Relaxed crystal structures

AgCuCo2O4 (R-3m), relaxed in r2SCAN+U:
{"group": "R-3m", "cell": {"a": 2.852, "c": 35.364}, "sites": [["Cu", "3a", 0, 0, 0], ["Ag", "3b", 0, 0, 0.5], ["Co", "6c", 0, 0, 0.2535], ["O", "6c", 0, 0, 0.0524], ["O", "6c", 0, 0, 0.4405]]}

Cu8Co7AlO16 (R-3m), relaxed in r2SCAN+U:
{"group": "R-3m", "cell": {"a": 5.669, "c": 33.984}, "sites": [["Al", "3a", 0, 0, 0], ["Co", "3b", 0, 0, 0.5], ["Co", "9e", 0.5, 0, 0], ["Co", "9d", 0.5, 0, 0.5], ["Cu", "6c", 0, 0, 0.25], ["Cu", "18h", 0.4982, 0.5018, 0.2499], ["O", "6c", 0, 0, 0.1954], ["O", "6c", 0, 0, 0.3047], ["O", "18h", 0.4999, 0.5001, 0.1954], ["O", "18h", 0.5015, 0.4985, 0.3047]]}

Cu3Co2RhO6 (C2/m), relaxed in r2SCAN+U:
{"group": "C2/m", "cell": {"a": 5.052, "b": 8.755, "c": 5.925, "beta": 106.56}, "sites": [["Rh", "2a", 0, 0, 0], ["Co", "4g", 0, 0.3333, 0], ["Cu", "2d", 0, 0.5, 0.5], ["Cu", "4h", 0, 0.1744, 0.5], ["O", "4i", 0.4069, 0, 0.174], ["O", "8j", 0.8839, 0.1744, 0.1738]]}

Cu3Co2AlO6 (P-3m1), relaxed in r2SCAN+U:
{"group": "P-3m1", "cell": {"a": 2.838, "c": 16.99}, "sites": [["Al", "1a", 0, 0, 0], ["Co", "2d", "1/3", "2/3", 0.6665], ["Cu", "1b", 0, 0, 0.5], ["Cu", "2d", "1/3", "2/3", 0.1671], ["O", "2c", 0, 0, 0.3908], ["O", "2d", "1/3", "2/3", 0.0568], ["O", "2d", "1/3", "2/3", 0.2761]]}

Cu3Co2AlO6 (C2/m), relaxed in r2SCAN+U:
{"group": "C2/m", "cell": {"a": 4.911, "b": 8.507, "c": 5.899, "beta": 106.12}, "sites": [["Al", "2a", 0, 0, 0], ["Co", "4g", 0, 0.3333, 0], ["Cu", "2d", 0, 0.5, 0.5], ["Cu", "4h", 0, 0.1706, 0.5], ["O", "4i", 0.3877, 0, 0.1718], ["O", "8j", 0.8921, 0.1655, 0.1719]]}
